Relaxed structures: amorphous SiO2/HfO2 with an oxide layer of 75% La and 25% Cs

Each slab has the added oxide between SiO2 below and HfO2 above. Learned potentials melted, quenched and relaxed it. DFT then relaxed only its middle, for up to 12 steps.

A slab (Cs2Hf24La6O106Si24), relaxed in r2SCAN:
162
Lattice="10.5 0 0 0 10.5 0 0 0 29" pbc="T T F"
O 7.792 6.409 5.02
O 9.318 0.576 5.134
O 5.131 6.697 5.128
O 4.4 3.028 5.21
O 6.5 4.325 5.173
O 0.735 9.336 5.158
O 9.634 3.344 5.304
O 1.735 3.892 5.396
O 2.828 7.731 5.417
O 7.236 1.981 5.459
O 10.344 5.91 5.511
Si 6.416 5.857 5.595
Si 8.843 1.992 5.794
Si 5.953 2.95 5.775
O 9.013 8.357 5.774
Si 0.259 4.372 5.915
Si 9.833 9.723 5.87
Si 9.035 6.769 5.976
Si 2.049 9.017 6.015
Si 3.193 3.701 6.124
O 2.794 10.474 6.123
Si 3.943 6.858 6.231
O 3.531 5.275 6.605
O 3.059 2.506 7.246
O 6.294 5.914 7.224
O 9.304 1.963 7.363
O 5.747 2.725 7.364
Si 2.815 0.906 7.475
O 0.318 4.396 7.542
O 8.743 6.346 7.548
O 4.352 7.884 7.467
O 1.593 8.544 7.498
O 9.842 10.011 7.47
Si 10.226 0.905 8.197
O 1.346 0.961 8.166
Si 7.461 5.685 8.326
O 3.918 0.04 8.361
O 7.516 4.09 8.643
Si 4.287 8.939 8.702
Si 6.261 3.073 8.857
O 1.563 6.187 8.948
Si 0.305 5.104 9.023
Si 1.645 7.828 8.956
O 5.686 8.872 9.53
O 6.835 6.43 9.598
O 3.047 8.366 9.621
O 6.836 1.806 9.681
O 5.056 3.717 9.74
O 9.648 6.028 9.748
O 9.957 1.212 9.772
O 0.38 8.392 9.767
O 0.235 3.795 9.977
O 8.32 8.373 10.239
Si 6.772 7.884 10.286
Si 9.7 7.505 10.489
Si 10.178 2.502 10.778
Si 7.181 1.793 11.289
Si 4.811 3.8 11.366
O 8.683 2.556 11.511
O 3.313 3.293 11.716
Cs 3.58 0.09 11.794
O 6.28 7.646 11.809
O 0.859 2.216 11.865
O 4.981 5.301 11.918
O 7.103 0.373 11.958
O 6.015 2.805 11.98
O 10.084 7.365 12.005
Si 6.088 6.222 12.724
Si 2 3.117 12.778
Cs 10.117 10.198 12.826
O 7.402 5.367 12.922
O 1.28 4.467 13.234
O 2.575 2.114 13.9
La 6.672 9.368 13.938
La 10.483 6.347 13.988
O 5.428 6.883 14.039
La 7.672 3.498 14.37
O 8.467 7.914 14.424
O 4.552 10.022 14.582
O 1.611 8.088 14.762
O 7.542 0.896 14.856
O 8.824 5.259 15.433
La 3.88 7.424 15.631
La 3.887 1.302 15.668
O 9.805 10.293 15.802
O 9.308 2.412 15.916
O 6.248 3.842 16.02
Si 8.654 0.928 16.058
Hf 8.142 7.162 16.218
O 6.477 8.494 16.259
Hf 0.676 8.945 16.261
O 10.143 7.215 16.434
O 3.027 5.529 16.614
O 2.304 10.288 16.605
La 9.914 4.312 17.37
O 7.864 0.549 17.468
O 4.797 0.242 17.892
O 4.582 2.893 17.878
O 1.485 3.236 17.95
Hf 6.44 4.087 17.957
O 7.686 5.798 17.969
O 4.49 8.203 17.97
O 1.518 8.313 17.999
O 8.302 8.372 18.007
Hf 6.543 9.502 18.092
O 8.159 3.091 18.193
Hf 3.167 4.399 18.22
Hf 3.066 9.677 18.367
O 5.064 5.39 18.704
O 10.181 0.778 19.099
O 10.119 5.951 19.173
Hf 8.396 1.615 19.48
O 2.704 5.939 19.482
Hf 8.429 7.107 19.504
O 2.832 0.717 19.566
Hf 4.807 1.704 19.558
Hf 1.156 2.03 19.583
Hf 4.53 7.04 19.608
Hf 1.098 7.186 19.611
O 6.603 0.478 19.677
O 6.432 8.072 19.851
O 6.299 3.108 19.958
O 9.983 3.106 20.092
O 3.069 3.18 20.071
O 9.957 8.332 20.113
O 2.98 8.43 20.09
O 1.216 1.931 21.69
O 4.713 1.932 21.69
O 8.214 1.933 21.692
O 1.216 7.183 21.682
O 4.717 7.184 21.682
O 8.218 7.184 21.684
O 1.216 4.458 21.88
O 4.713 4.458 21.877
O 8.215 4.46 21.88
O 1.216 9.71 21.88
O 4.721 9.711 21.879
O 8.219 9.712 21.876
Hf 2.964 3.341 22.172
Hf 6.463 3.344 22.17
Hf 9.964 3.343 22.171
Hf 2.968 8.595 22.163
Hf 6.469 8.595 22.163
Hf 9.966 8.595 22.166
Hf 1.216 0.678 23.274
Hf 4.718 0.679 23.273
Hf 8.218 0.679 23.273
Hf 1.217 5.931 23.267
Hf 4.715 5.931 23.266
Hf 8.216 5.932 23.267
O 2.964 1.971 23.648
O 6.461 1.976 23.646
O 9.968 1.974 23.646
O 2.965 7.224 23.635
O 6.466 7.227 23.637
O 9.969 7.225 23.64
O 2.966 4.782 23.697
O 6.464 4.786 23.692
O 9.965 4.784 23.695
O 2.969 10.029 23.693
O 6.471 10.032 23.695
O 9.964 10.03 23.698

A slab (Cs2Hf24La6O106Si24), relaxed in r2SCAN:
162
Lattice="10.5 0 0 0 10.5 0 0 0 30" pbc="T T F"
O 3.676 7.601 5.443
O 3.082 10.198 5.577
O 2.122 2.226 5.739
O 2.661 4.949 5.733
O 5.307 5.463 5.658
O 0.123 4.007 5.935
O 5.762 9.239 5.95
Si 3.829 6.07 6.04
Si 4.127 9.036 6.122
O 0.396 0.261 6.168
O 7.866 4.524 6.192
O 7.292 7.121 6.183
O 8.358 9.813 6.247
Si 1.979 0.696 6.315
O 8.884 2.026 6.293
Si 1.704 3.715 6.296
Si 6.698 5.622 6.539
Si 9.169 3.607 6.617
Si 7.172 8.71 6.616
Si 9.377 0.523 6.745
O 3.804 6.419 7.623
O 4.008 9.13 7.739
O 2.336 0.606 7.91
O 1.901 3.538 7.899
O 6.119 5.39 8.091
O 9.402 3.874 8.202
O 7.287 8.563 8.25
O 9.405 0.626 8.372
O 8.967 6.445 8.486
Si 3.455 10.267 8.734
Si 4.685 5.792 8.814
Si 9.754 5.168 9.107
Si 2.04 4.365 9.241
O 0.86 5.498 9.159
Si 8.414 7.812 9.16
O 9.764 8.727 9.224
O 4.608 0.813 9.257
O 3.607 4.734 9.414
Si 9.552 10.27 9.713
O 2.744 9.56 9.977
O 4.998 6.706 10.16
O 1.587 3.473 10.486
O 0.285 0.248 10.581
O 9.347 4.749 10.64
O 8.163 10.175 10.607
O 8.015 7.559 10.707
Si 4.748 1.322 10.803
O 6.296 1.658 11.138
O 3.907 2.647 11.1
O 5.946 8.787 11.476
Si 7.53 8.932 11.458
O 9.91 2.214 11.624
Si 2.993 9.629 11.582
Si 4.972 7.446 11.657
O 4.176 0.208 11.827
Si 2.541 3.179 11.768
Si 9.373 3.686 11.902
O 3.486 8.12 11.945
Si 0.537 0.938 12.059
Cs 0.624 7.036 12.057
O 7.777 3.514 12.403
O 1.687 10.036 12.398
O 1.728 2.011 12.595
Si 6.776 2.243 12.558
O 2.672 4.459 12.698
O 8.206 9.049 12.941
O 5.358 6.709 13.018
O 10.036 4.345 13.225
O 10.132 0.399 13.335
O 7.586 1.127 13.44
O 5.498 2.705 13.433
Si 8.656 10.438 13.724
La 1.65 4.135 14.681
Si 5.131 2.291 14.987
La 8.415 4.02 15.047
O 5.15 0.694 15.207
O 7.45 5.989 15.317
O 0.611 6.179 15.308
O 8.646 10.052 15.27
Cs 1.939 0.204 15.408
La 5.243 6.796 15.366
O 3.708 2.873 15.489
O 6.467 2.866 15.813
La 8.892 7.696 15.9
O 3.303 5.52 16.063
O 10.315 3.301 16.188
O 3.341 8.214 16.549
La 6.872 0.475 16.617
O 6.739 8.403 16.732
Hf 1.852 6.747 16.759
O 0.412 8.27 16.924
La 3.603 3.506 17.858
O 8.526 2.062 18.098
O 1.642 2.269 18.142
O 1.315 5.05 18.056
O 5.52 2.098 18.225
Hf 10.381 3.307 18.192
O 8.692 4.641 18.308
O 5.608 4.822 18.272
O 8.746 7.407 18.347
O 5.324 10.035 18.334
Hf 3.543 8.932 18.45
O 8.7 9.878 18.441
O 1.735 10.028 18.459
Hf 7.038 3.361 18.738
O 2.174 7.427 18.844
Hf 6.937 8.518 18.801
Hf 10.471 8.716 18.82
O 4.968 7.552 18.95
Hf 1.736 0.997 19.841
Hf 8.728 0.821 19.91
Hf 5.213 0.877 19.929
O 10.392 1.986 19.894
Hf 5.377 5.89 19.941
Hf 8.794 5.976 19.871
O 3.516 1.984 19.953
Hf 1.58 5.851 19.954
O 10.482 7.176 20.147
O 7.028 1.969 20.245
O 3.482 5.028 20.234
O 7.08 7.078 20.197
O 10.476 4.624 20.334
O 7.047 4.606 20.405
O 3.571 9.91 20.352
O 6.965 9.9 20.371
O 10.476 10.012 20.412
O 1.751 0.596 22.04
O 5.251 0.599 22.034
O 8.742 0.598 22.037
O 1.753 5.848 22.044
O 8.745 5.849 22.048
O 5.256 5.851 22.046
O 1.756 3.319 22.233
O 5.253 3.322 22.238
O 8.751 3.322 22.236
O 1.754 8.569 22.236
O 5.257 8.568 22.239
O 8.753 8.568 22.236
Hf 0.004 4.436 22.525
Hf 3.504 4.435 22.527
Hf 7.002 4.439 22.53
Hf 0.003 9.684 22.521
Hf 3.506 9.683 22.52
Hf 7.004 9.685 22.52
Hf 1.754 1.846 23.623
Hf 5.252 1.845 23.623
Hf 8.75 1.848 23.622
Hf 1.755 7.098 23.628
Hf 5.256 7.098 23.633
Hf 8.753 7.099 23.632
O 3.506 0.549 23.993
O 6.999 0.552 23.994
O 10.496 0.551 23.993
O 0.004 2.992 24.045
O 0.005 5.801 24
O 3.504 5.801 24.002
O 7.001 5.802 24.01
O 3.501 2.991 24.052
O 7.002 2.994 24.052
O 0.004 8.244 24.05
O 3.505 8.243 24.05
O 7.007 8.246 24.055

A slab (Cs2Hf24La6O106Si24), relaxed in r2SCAN:
162
Lattice="10.5 0 0 0 10.5 0 0 0 30" pbc="T T F"
O 2.317 4.683 5.334
O 4.77 3.497 5.528
O 10.159 4.002 5.497
O 4.715 6.122 5.605
O 7.372 3.883 5.886
Si 3.841 4.795 5.927
O 1.594 2.268 6.108
Si 1.159 3.825 6.123
O 6.919 7.622 6.139
O 6.469 1.469 6.36
Si 6.066 3.047 6.411
Si 8.874 3.632 6.448
O 2.811 0.039 6.481
O 8.157 9.908 6.481
Si 5.41 7.195 6.615
O 8.982 2.022 6.742
O 4.389 8.449 6.683
O 9.612 7.793 6.895
Si 7.846 0.887 7.037
Si 8.081 8.376 7.022
Si 2.26 1.358 7.257
Si 3.17 9.232 7.374
O 3.602 4.779 7.526
O 1.856 8.238 7.54
O 1.033 4.197 7.71
O 8.996 4.578 7.771
O 5.712 3.369 7.983
Si 0.318 7.854 8.016
O 3.384 2.216 8.069
O 5.585 6.609 8.13
O 1.217 0.791 8.36
Si 4.162 3.597 8.468
O 7.768 0.681 8.623
Si 10.361 4.846 8.624
O 7.567 8.204 8.582
O 0.245 6.421 8.79
O 3.718 9.927 8.75
O 10.392 9.069 8.992
Si 6.681 6.988 9.274
Si 0.536 10.474 9.548
O 7.574 5.7 9.845
O 0.06 3.905 9.878
Si 8.274 1.372 10.01
O 3.825 4.044 9.99
O 9.817 0.863 10.176
O 8.038 3.004 10.217
Si 3.376 10.22 10.355
O 5.995 7.588 10.591
O 1.696 10.075 10.585
O 3.885 1.075 10.896
Si 7.862 4.487 10.923
O 7.453 0.69 11.225
O 3.698 6.367 11.187
Si 3.315 4.821 11.316
O 3.88 8.946 11.291
Si 0.219 4.101 11.444
Si 4.699 7.601 11.608
O 1.684 4.782 11.72
O 9.278 4.878 11.746
O 6.654 4.51 12.005
Cs 8.693 8.388 12.146
O 0.204 2.675 12.183
O 4.059 4.163 12.614
Si 7.057 1.201 12.711
O 5.749 2.152 12.747
Si 5.595 3.741 12.99
O 5.224 7.425 13.105
O 8.245 2.229 13.26
Cs 3.112 0.721 13.54
Si 9.86 2.285 13.517
O 6.874 10.44 13.654
O 10.343 0.765 13.861
O 10.163 3.438 14.591
O 5.828 4.036 14.566
La 1.522 4.935 15.3
La 5.66 6.912 15.328
O 9.228 9.261 15.267
Si 10.073 0.143 15.367
O 8.367 6.119 15.45
O 3.709 5.548 15.79
O 0.74 7.14 15.817
La 6.882 10.486 15.91
O 2.771 3.009 16.001
La 8.221 3.892 16.148
O 4.647 8.884 16.129
O 1.002 10.422 16.065
O 9.175 1.245 16.181
Hf 4.594 3.76 16.357
Hf 9.33 7.503 16.375
O 5.906 2.002 16.75
O 7.299 8.405 16.891
La 2.529 8.705 16.931
O 6.134 5.152 16.959
O 10.408 4.363 17.188
La 0.989 1.875 17.674
O 9.901 7.005 18.262
O 2.322 0.141 18.363
O 4.707 3.578 18.444
O 2.182 6.807 18.426
O 7.467 0.163 18.491
O 7.423 3.506 18.591
O 1.984 3.753 18.628
Hf 0.763 5.41 18.735
Hf 6.338 8.715 18.687
Hf 6.018 1.764 18.852
O 7.365 6.879 18.898
O 4.866 7.336 18.887
Hf 6.042 5.311 19.01
O 5.007 10.282 18.98
O 9.732 1.827 19.585
O 9.782 8.995 20.02
Hf 8.7 0.128 20.118
Hf 3.281 0.204 20.083
Hf 3.319 3.535 20.109
O 9.794 5.202 20.115
Hf 3.282 6.933 20.111
Hf 8.879 7.194 20.096
Hf 8.643 3.494 20.185
O 4.575 1.893 20.253
O 4.505 5.245 20.34
O 2.588 8.802 20.545
O 7.268 8.853 20.537
O 2.081 1.819 20.595
O 7.305 1.803 20.605
O 1.962 5.363 20.602
O 7.253 5.066 20.656
O 3.247 0.044 22.242
O 3.245 3.546 22.247
O 8.496 3.543 22.25
O 8.493 7.042 22.249
O 3.241 7.053 22.244
O 8.499 0.037 22.25
O 0.722 0.045 22.437
O 5.973 0.044 22.443
O 0.72 3.546 22.438
O 5.973 3.544 22.444
O 0.717 7.047 22.438
O 5.968 7.044 22.441
Hf 1.838 1.795 22.727
Hf 7.088 1.793 22.736
Hf 1.834 5.298 22.729
Hf 7.085 5.296 22.734
Hf 1.837 8.796 22.726
Hf 7.086 8.794 22.734
Hf 4.5 0.043 23.828
Hf 9.755 0.041 23.83
Hf 4.501 3.543 23.831
Hf 9.753 3.543 23.831
Hf 4.498 7.046 23.829
Hf 9.751 7.044 23.83
O 3.209 1.797 24.199
O 8.462 1.796 24.205
O 3.205 5.3 24.2
O 8.459 5.296 24.204
O 3.208 8.8 24.2
O 8.459 8.793 24.207
O 0.402 1.793 24.251
O 5.649 1.793 24.256
O 0.399 5.295 24.253
O 5.646 5.295 24.257
O 0.401 8.794 24.253
O 5.649 8.792 24.256

A slab (Cs2Hf24La6O106Si24), relaxed in r2SCAN:
162
Lattice="10.5 0 0 0 10.5 0 0 0 30" pbc="T T F"
O 1.498 8.148 5.283
O 4.139 8.991 5.413
O 9.318 9.075 5.385
O 3.448 6.298 5.703
O 6.758 9.815 5.653
Si 2.994 7.885 5.886
Si 0.307 8.926 6.074
O 0.81 10.486 6.178
Si 5.265 9.789 6.339
Si 8.231 9.89 6.311
O 5.073 0.924 6.513
O 8.931 0.849 6.703
O 4.364 3.748 6.744
O 0.397 2.699 6.955
Si 3.603 5.219 6.964
Si 0.012 1.104 7.066
Si 4.455 2.186 7.35
O 2.082 4.79 7.394
O 2.952 1.601 7.549
O 2.825 8.132 7.494
O 10.45 8.149 7.493
O 5.263 8.869 7.716
O 8.076 9.159 7.744
Si 1.056 3.74 8.064
O 4.382 6.175 8.072
O 8.307 6.559 8.164
Si 9.045 8.014 8.322
Si 4.171 7.804 8.352
O 0.596 0.721 8.564
O 5.297 2.321 8.749
Si 2.056 1.378 8.882
O 6.665 4.502 8.865
O 10.365 4.466 8.871
O 1.786 2.93 9.292
Si 7.587 5.748 9.392
Si 5.612 3.596 9.741
O 3.978 7.528 9.944
O 9.451 8.399 9.875
O 2.863 0.659 10.031
O 4.377 4.646 10.17
O 6.742 6.811 10.287
Si 9.816 4.098 10.357
O 8.66 5.238 10.477
O 1.478 9.068 10.668
Si 4.001 6.116 10.808
O 9.308 2.773 10.992
O 6.196 2.921 11.072
Si 10.461 8.675 11.113
Si 2.566 10.13 11.236
O 0.505 4.611 11.395
O 2.57 6.042 11.583
O 3.997 9.541 11.571
Si 6.574 6.915 11.92
O 0.121 7.241 11.868
Si 1.038 5.966 12.087
O 5.007 6.337 12.072
O 10.007 9.774 12.235
O 6.39 8.493 12.29
O 1.858 0.426 12.486
O 5.997 0.531 12.487
Si 5.71 2.154 12.471
O 4.117 2.313 12.558
Si 5.234 9.614 12.632
O 7.478 6.088 12.913
La 2.127 3.005 13.086
Si 0.357 0.27 13.266
La 8.625 3.78 13.257
O 10.352 1.788 13.464
O 6.645 2.83 13.59
O 0.905 5.448 13.63
O 4.527 9.197 14.015
La 4.438 6.616 14.535
O 2.182 7.465 14.531
O 3.578 4.393 14.614
O 0.662 10.165 14.719
Cs 8.267 8.516 14.915
Si 1.174 6.332 15.036
O 1.951 2.548 15.381
O 9.37 3.948 15.539
La 2.947 9.725 15.701
O 10.345 6.744 15.814
Si 2.771 3.852 15.949
O 1.699 5.159 16.106
O 5.875 6.582 16.149
O 7.844 1.009 16.288
La 10.17 1.593 16.356
Cs 6.445 3.729 16.474
O 5.256 9.46 16.542
O 3.33 7.777 16.811
Hf 10.004 5.09 17.093
O 3.599 3.608 17.262
Hf 6.556 0.196 17.465
Hf 5.446 7.739 17.668
O 0.685 0.256 17.89
O 7.258 8.797 17.92
O 0.171 3.383 17.965
O 8.376 5.567 18.029
O 4.817 0.912 18.368
Hf 2.418 7.331 18.563
O 0.873 5.907 18.686
O 4.168 6.07 18.73
O 7.659 0.383 19.176
O 4.175 8.601 19.207
O 0.893 8.431 19.295
O 7.53 3.451 19.445
La 4.161 3.347 19.528
O 6.459 7.137 19.606
O 2.084 1.814 19.748
Hf 0.731 0.059 19.859
Hf 0.69 3.248 19.905
Hf 7.762 5.412 19.938
Hf 7.788 8.851 19.91
Hf 4.365 0.061 20.148
O 8.964 7.188 20.247
O 9.857 1.812 20.308
Hf 7.689 1.839 20.499
Hf 0.392 6.705 20.477
Hf 4.59 6.77 20.539
O 5.66 1.765 20.625
O 2.552 6.985 20.588
O 2.308 4.282 20.719
O 9.691 4.728 20.688
O 5.783 4.947 20.724
O 9.468 9.701 20.739
O 6.009 9.492 20.782
O 2.514 9.956 20.755
O 0.718 0.566 22.358
O 4.203 0.558 22.352
O 7.723 0.56 22.357
O 0.72 5.815 22.353
O 4.22 5.811 22.356
O 7.701 5.814 22.358
O 4.213 3.282 22.539
O 7.708 3.288 22.545
O 0.718 8.538 22.545
O 4.216 8.534 22.547
O 0.714 3.292 22.555
O 7.72 8.538 22.555
Hf 2.466 4.405 22.836
Hf 5.958 4.407 22.84
Hf 9.461 4.403 22.838
Hf 5.966 9.649 22.837
Hf 2.467 9.656 22.838
Hf 9.47 9.657 22.844
Hf 0.715 1.819 23.942
Hf 4.21 1.818 23.934
Hf 7.711 1.821 23.936
Hf 0.718 7.071 23.936
Hf 4.215 7.067 23.94
Hf 7.715 7.067 23.942
O 2.462 0.527 24.314
O 5.961 0.527 24.3
O 9.468 0.529 24.315
O 2.468 5.778 24.308
O 5.961 5.775 24.318
O 9.463 5.778 24.304
O 2.468 2.97 24.364
O 5.958 2.968 24.364
O 9.457 2.968 24.363
O 2.466 8.22 24.366
O 5.965 8.217 24.367
O 9.47 8.217 24.367

A slab (Cs2Hf24La6O106Si24), relaxed in r2SCAN:
162
Lattice="10.5 0 0 0 10.5 0 0 0 30" pbc="T T F"
O 9.98 6.447 5.315
O 8.835 9.25 5.336
O 8.344 1.584 5.743
O 1.002 4.284 5.661
Si 9.176 7.733 5.954
O 4.013 0.08 6.117
O 3.7 4.014 6.079
O 8.813 4.104 6.057
O 7.734 7.048 6.146
O 5.351 8.254 6.11
O 2.123 1.965 6.182
Si 10.143 5.045 6.156
Si 8.335 0.041 6.265
O 6.27 3.27 6.327
Si 2.203 3.553 6.487
O 1.362 9.98 6.541
Si 7.845 2.907 6.578
O 6.756 10.362 6.604
O 5.545 5.747 6.697
Si 5.262 9.753 6.733
Si 2.582 0.539 6.769
Si 6.294 7.138 6.827
Si 5.084 4.227 6.895
O 10.095 8.07 7.25
O 9.394 0.018 7.52
Si 0.196 9.522 7.606
O 10.331 5.324 7.758
O 1.98 3.914 8.075
O 7.871 2.614 8.193
O 4.989 9.603 8.32
O 2.798 0.661 8.369
O 6.611 7.559 8.374
O 4.756 4.007 8.465
Si 0.583 4.335 8.805
O 10.26 2.956 8.977
O 0.914 9.46 9.055
Si 5.584 8.436 9.318
Si 8.734 3.033 9.464
Si 2.667 1.045 9.946
O 4.351 7.49 9.914
Si 4.451 3.578 9.965
O 8.479 4.552 10.018
O 3.167 2.626 10.093
O 0.513 5.128 10.231
O 9.331 7.237 10.545
O 8.606 1.898 10.603
O 6.427 8.911 10.636
O 5.676 2.803 10.706
Si 9.495 5.692 10.705
O 3.84 0.229 10.81
O 1.323 0.912 10.781
O 4.201 4.938 10.814
La 0.069 9.304 11.044
Si 4.271 6.496 11.21
O 5.587 6.872 12.1
Si 8.576 1.517 12.152
O 2.987 6.614 12.216
Si 6.199 8.414 12.194
O 2.361 9.09 12.215
Si 6.047 2.696 12.273
O 9.292 5.31 12.331
Si 3.628 10.128 12.288
Cs 1.581 3.422 12.395
O 7.001 1.405 12.559
O 6.885 4.055 12.609
O 9.377 0.259 12.665
O 4.966 9.34 12.76
O 0.552 7.479 12.943
O 9.114 2.79 13.105
Si 2.138 7.711 13.099
Si 8.376 4.266 13.175
O 7.451 8.378 13.189
O 4.819 2.617 13.279
O 3.18 0.66 13.459
La 9.202 7.375 14.304
Si 3.989 1.732 14.413
O 8.327 4.92 14.638
O 2.617 7.857 14.612
O 2.985 2.867 14.947
Cs 4.708 5.535 14.88
La 8.926 0.841 15.191
O 10.084 9.183 15.401
O 4.809 0.926 15.518
O 7.14 2.47 15.815
O 9.784 2.749 16.217
La 1.746 9.206 16.331
La 1.489 3.368 16.522
Hf 8.131 4.017 16.541
O 1.857 0.918 16.829
O 9.474 5.698 16.943
O 2.422 5.434 17.082
O 6.612 5.296 17.175
O 8.351 0.366 17.365
La 5.963 1.106 17.438
O 3.511 9.731 18.182
O 7.952 2.844 18.426
O 0.901 7.751 18.43
O 4.041 2.195 18.526
O 7.763 7.798 18.523
Hf 9.538 6.62 18.645
O 0.806 2.48 18.675
O 4.333 7.122 18.694
Hf 2.43 0.876 18.803
Hf 9.443 1.266 18.752
Hf 2.409 6.256 18.798
Hf 6.264 6.319 18.806
O 0.532 10.401 18.939
O 0.457 5.383 19.445
O 5.913 9.941 19.545
O 8.143 5.473 19.632
O 5.727 4.669 19.826
O 2.811 4.657 19.938
Hf 4.247 8.862 19.951
O 8.678 0.147 20.136
Hf 4.301 3.284 20.188
Hf 7.592 3.647 20.219
Hf 0.907 8.9 20.225
Hf 7.603 9.005 20.181
Hf 0.929 3.652 20.26
O 2.616 10.088 20.465
O 9.511 2.719 20.592
O 2.462 7.553 20.61
O 9.57 7.886 20.561
O 2.481 2.258 20.689
O 6.057 2.317 20.7
O 6.034 7.6 20.671
O 0.754 3.553 22.315
O 4.253 3.552 22.318
O 7.757 3.556 22.32
O 0.759 8.802 22.327
O 4.268 8.806 22.326
O 7.763 8.807 22.33
O 0.759 1.028 22.509
O 4.259 1.03 22.515
O 7.759 1.033 22.522
O 0.759 6.282 22.513
O 4.259 6.282 22.513
O 7.759 6.283 22.52
Hf 2.508 2.147 22.799
Hf 6.008 2.148 22.806
Hf 9.51 2.148 22.803
Hf 2.51 7.398 22.808
Hf 6.01 7.399 22.812
Hf 9.511 7.401 22.813
Hf 0.757 4.811 23.898
Hf 4.255 4.812 23.899
Hf 7.757 4.813 23.904
Hf 0.761 10.066 23.905
Hf 4.26 10.064 23.907
Hf 7.761 10.065 23.911
O 2.507 0.715 24.331
O 6.007 0.715 24.335
O 9.514 0.716 24.332
O 2.506 3.522 24.268
O 6.006 3.522 24.273
O 9.508 3.524 24.272
O 2.508 5.962 24.329
O 6.005 5.961 24.335
O 9.51 5.963 24.333
O 2.513 8.773 24.277
O 6.011 8.775 24.282
O 9.511 8.774 24.285

A slab (Cs2Hf24La6O106Si24), relaxed in r2SCAN:
162
Lattice="10.5 0 0 0 10.5 0 0 0 30" pbc="T T F"
O 6.786 10.088 5.322
O 9.535 0.22 5.527
O 4.285 0.281 5.515
O 1.712 0.873 5.45
O 4.627 8.132 5.581
O 4.343 5.45 5.829
O 7.779 2.079 5.881
O 3.583 2.873 5.874
O 2.183 6.984 5.896
Si 5.308 9.598 5.932
Si 8.001 0.454 6.06
Si 3.167 1.306 6.082
O 9.868 6.897 6.206
Si 0.483 0.132 6.262
Si 3.774 6.914 6.293
O 8.024 4.979 6.473
O 0.832 9.074 6.535
Si 4.42 4.039 6.656
Si 0.841 7.464 6.684
Si 7.532 3.424 6.805
O 5.934 3.531 6.863
Si 8.569 6.41 7.095
O 7.524 7.674 7.337
O 5.565 9.463 7.529
O 7.997 10.326 7.589
O 0.487 0.898 7.708
O 3.092 1.121 7.688
O 3.866 6.94 7.937
Si 7.041 9.083 8.091
O 8.294 2.97 8.156
O 3.903 4.361 8.171
O 1.005 6.893 8.208
O 9.058 6.115 8.606
Si 1.804 0.98 8.653
Si 3.947 5.738 9.044
Si 10.359 6.739 9.361
O 2.069 10.046 9.383
Si 7.876 2.32 9.579
O 6.923 8.965 9.675
O 1.729 2.128 9.78
O 5.348 5.717 9.91
O 6.399 2.324 10.074
O 10.241 8.213 10.086
O 2.773 5.688 10.157
O 4.316 8.911 10.444
O 8.948 1.782 10.546
O 0.1 5.703 10.579
Si 2.977 9.763 10.694
Si 5.884 8.903 10.94
O 3.38 0.731 11.305
Si 2.392 2.032 11.262
Si 5.676 5.931 11.505
Si 0.297 8.748 11.527
O 3.099 3.435 11.598
Si 2.964 5.046 11.646
O 6.172 7.455 11.628
O 1.921 8.941 11.646
O 6.182 9.997 12.028
O 10.083 10.139 11.959
Si 0.239 5.9 12.174
O 6.721 5.021 12.333
O 4.263 5.722 12.294
O 1.289 1.735 12.396
La 6.949 1.573 12.49
O 10.47 7.478 12.549
O 1.733 5.461 12.606
Si 10.481 0.93 12.921
O 9.745 4.944 12.974
O 9.392 2.175 13.073
O 5.554 3.046 13.643
Si 9.44 3.628 13.882
Si 6.387 4.385 13.888
Cs 7.731 8.136 13.97
O 7.911 3.842 14.346
O 0.225 0.313 14.366
O 7.603 0.504 14.57
O 5.89 5.514 14.898
O 10.432 3.414 15.108
O 3.692 1.296 15.635
O 4.104 8.757 15.581
La 2.196 10.035 15.583
La 2.376 3.142 15.851
La 5.718 0.136 16.024
La 9.189 1.304 16.117
Cs 10.077 6.404 16.213
La 4.687 6.829 16.471
O 2.44 5.136 16.849
O 6.662 8.454 16.808
O 1.206 1.353 16.97
O 7.199 1.675 17.001
O 1.149 8.795 17.093
O 3.219 3.164 18.59
O 0.712 3.419 18.634
O 5.876 6.591 18.591
O 3.29 6.932 18.631
O 8.445 10.25 18.572
O 5.801 10.42 18.574
O 0.714 6.679 18.734
O 8.402 6.754 18.719
Hf 7.065 8.54 18.732
O 2.917 10.292 18.718
O 5.913 3.4 18.755
O 8.44 3.402 18.758
Hf 1.885 1.639 18.869
Hf 1.922 5.041 18.879
Hf 1.872 8.413 18.861
Hf 7.019 1.641 18.989
Hf 7.097 5.028 19.204
O 0.285 1.349 20.047
O 0.327 8.739 20.124
Hf 4.482 3.29 20.235
Hf 9.817 3.322 20.191
Hf 9.768 6.797 20.215
O 5.614 8.556 20.227
Hf 4.416 10.302 20.18
Hf 4.531 6.82 20.252
Hf 9.501 10.26 20.28
O 5.551 1.544 20.466
O 0.37 5.039 20.492
O 3.121 5.048 20.57
O 5.658 5.069 20.626
O 8.31 1.536 20.667
O 3.049 1.578 20.675
O 8.384 5.076 20.735
O 3.117 8.53 20.696
O 8.318 8.541 20.67
O 4.237 3.305 22.349
O 9.488 3.301 22.346
O 4.237 6.803 22.348
O 9.486 6.8 22.346
O 4.237 10.302 22.348
O 9.486 10.299 22.346
O 1.708 3.301 22.545
O 6.959 3.3 22.543
O 1.709 6.802 22.543
O 6.957 6.8 22.541
O 1.708 10.303 22.544
O 6.957 10.301 22.542
Hf 2.821 1.552 22.832
Hf 8.071 1.55 22.828
Hf 2.821 5.054 22.832
Hf 8.072 5.051 22.828
Hf 2.822 8.553 22.831
Hf 8.071 8.551 22.829
Hf 0.234 3.3 23.932
Hf 5.486 3.301 23.933
Hf 0.234 6.8 23.932
Hf 5.485 6.8 23.932
Hf 0.235 10.3 23.933
Hf 5.485 10.3 23.933
O 4.187 1.554 24.306
O 9.437 1.553 24.304
O 4.187 5.057 24.308
O 9.437 5.052 24.305
O 4.188 8.553 24.307
O 9.437 8.551 24.304
O 1.379 1.55 24.356
O 6.63 1.55 24.355
O 6.63 5.05 24.354
O 1.378 5.051 24.354
O 6.63 8.55 24.352
O 1.379 8.551 24.356
